Relaxed structures: R-3m Bi4Te3(10-14) on P63/mmc BaAgP(0001)

1 cell of Bi4Te3(10-14) on 4 of BaAgP(0001), with [1-210] along [11-20]; the film is strained by +2.7% and +0.7% in the plane and −0.4% along its normal. The learned potential PET-MAD placed the film on the substrate, for up to three pairs of terminations. DFT then relaxed up to 6 Å on each side of the interface, with the rest of the substrate held and the rest of the film rigid, and the same atoms of each slab alone.

The interface (20 Ag, 20 Ba, 28 Bi, 20 P and 21 Te atoms), relaxed in r2SCAN+rVV10:
109
Lattice="4.4837 0 0 0 15.5321 0 0 0 60.48" pbc="T T F"
Ba 4.481 0.079 6.871
Ba 4.481 7.845 6.871
Ag 4.481 5.013 8.514
Ag 4.481 12.779 8.514
P 2.241 6.474 8.564
P 2.241 14.24 8.564
Ag 2.243 1.42 8.772
Ag 2.243 9.187 8.772
P 4.483 2.541 8.913
P 4.483 10.307 8.913
Ba 2.24 3.928 10.905
Ba 4.481 7.725 10.933
Ba 2.24 11.694 10.905
Ba 4.481 15.491 10.933
P 2.242 1.294 13.138
Ag 0 2.589 13.138
P 0 5.177 13.138
Ag 2.242 6.472 13.138
P 2.242 9.06 13.138
Ag 0 10.355 13.138
P 0 12.943 13.138
Ag 2.242 14.238 13.138
Ba 0 0 15.355
Ba 2.242 3.883 15.355
Ba 0 7.766 15.355
Ba 2.242 11.649 15.355
Ag 2.242 1.294 17.571
P 0 2.589 17.571
Ag 0 5.177 17.571
P 2.242 6.472 17.571
Ag 2.242 9.06 17.571
P 0 10.355 17.571
Ag 0 12.943 17.571
P 2.242 14.238 17.571
Ba 0 0 19.787
Ba 2.242 3.883 19.787
Ba 0 7.766 19.787
Ba 2.242 11.649 19.787
P 2.242 1.294 22.003
Ag 0 2.589 22.003
P 0 5.177 22.003
Ag 2.242 6.472 22.003
P 2.242 9.06 22.003
Ag 0 10.355 22.003
P 0 12.943 22.003
Ag 2.242 14.238 22.003
Ba 2.261 3.855 24.239
Ba 2.242 11.517 24.203
Ba 0.006 0.089 24.279
Ba 0.015 7.777 24.267
P 2.274 6.398 26.172
Ag 0.038 5.277 26.43
Ag 4.463 12.748 26.425
P 2.241 14.186 26.391
P 0.032 2.667 26.451
P 0.034 10.272 26.456
Ag 2.262 8.851 26.668
Ag 2.273 1.403 26.761
Bi 0.287 14.92 28.284
Ba 2.328 11.442 28.617
Ba 2.321 4.326 28.679
Te 2.417 1.033 29.845
Te 0.123 6.436 30.55
Bi 2.27 8.541 30.77
Bi 1.327 13.685 31.254
Bi 0.208 2.411 31.521
Te 0.144 10.792 31.565
Bi 3.818 15.302 32.871
Te 2.495 3.683 33.334
Bi 0.244 5.816 33.685
Te 2.565 7.984 34.311
Bi 0.349 10.26 34.752
Te 2.59 12.325 35.379
Bi 0.346 15.381 35.744
Bi 2.588 1.832 36.37
Te 0.347 4.878 36.733
Bi 2.594 6.941 37.351
Te 0.347 9.275 37.865
Bi 2.59 11.607 38.366
Te 0.348 13.672 38.993
Bi 2.588 1.195 39.358
Bi 0.346 3.179 39.985
Te 2.589 6.224 40.348
Bi 0.352 8.288 40.965
Te 2.589 10.622 41.48
Bi 0.349 12.954 41.98
Te 2.59 15.019 42.608
Bi 0.346 2.542 42.972
Bi 2.588 4.526 43.599
Te 0.347 7.571 43.962
Bi 2.594 9.635 44.58
Te 0.347 11.969 45.094
Bi 2.59 14.301 45.594
Te 0.348 0.834 46.222
Bi 2.588 3.889 46.586
Bi 0.346 5.873 47.213
Te 2.589 8.918 47.576
Bi 0.352 10.982 48.194
Te 2.591 13.305 48.756
Bi 0.345 0.114 49.202
Te 2.588 2.191 49.76
Bi 0.342 5.001 50.101
Bi 2.584 6.876 50.991
Te 0.342 10.369 51.224
Bi 2.57 12.389 51.67
Te 0.353 14.841 52.382
Bi 2.577 1.432 52.601
Te 0.349 3.592 53.647
Bi 2.581 5.63 53.719

The strained slab of R-3m Bi4Te3(10-14) alone (28 Bi and 21 Te atoms), relaxed in r2SCAN+rVV10:
49
Lattice="4.4837 0 0 0 15.5321 0 0 0 38.4" pbc="T T F"
Te 2.47 1.505 6.861
Bi 2.47 14.19 6.859
Te 0.23 6.353 8.476
Bi 0.229 2.538 8.675
Bi 2.47 8.439 9.084
Te 0.231 10.675 9.585
Bi 2.466 13.589 9.762
Bi 0.225 0.011 10.483
Te 2.471 3.382 10.983
Bi 0.229 5.454 11.409
Te 2.471 7.798 11.991
Bi 0.232 10.155 12.564
Te 2.474 12.22 13.191
Bi 0.229 15.276 13.556
Bi 2.472 1.728 14.182
Te 0.231 4.773 14.545
Bi 2.477 6.836 15.163
Te 0.23 9.17 15.677
Bi 2.474 11.502 16.178
Te 0.232 13.567 16.805
Bi 2.471 1.091 17.17
Bi 0.23 3.074 17.797
Te 2.473 6.12 18.16
Bi 0.235 8.183 18.777
Te 2.472 10.517 19.292
Bi 0.232 12.849 19.792
Te 2.474 14.914 20.42
Bi 0.229 2.437 20.784
Bi 2.472 4.421 21.411
Te 0.231 7.467 21.774
Bi 2.477 9.53 22.392
Te 0.23 11.864 22.906
Bi 2.474 14.196 23.406
Te 0.232 0.729 24.034
Bi 2.471 3.784 24.398
Bi 0.23 5.768 25.025
Te 2.473 8.813 25.388
Bi 0.235 10.877 26.006
Te 2.474 13.2 26.568
Bi 0.228 0.009 27.014
Te 2.471 2.087 27.572
Bi 0.226 4.896 27.913
Bi 2.468 6.771 28.803
Te 0.226 10.265 29.036
Bi 2.454 12.285 29.482
Te 0.237 14.737 30.194
Bi 2.46 1.327 30.413
Te 0.232 3.487 31.459
Bi 2.465 5.526 31.531
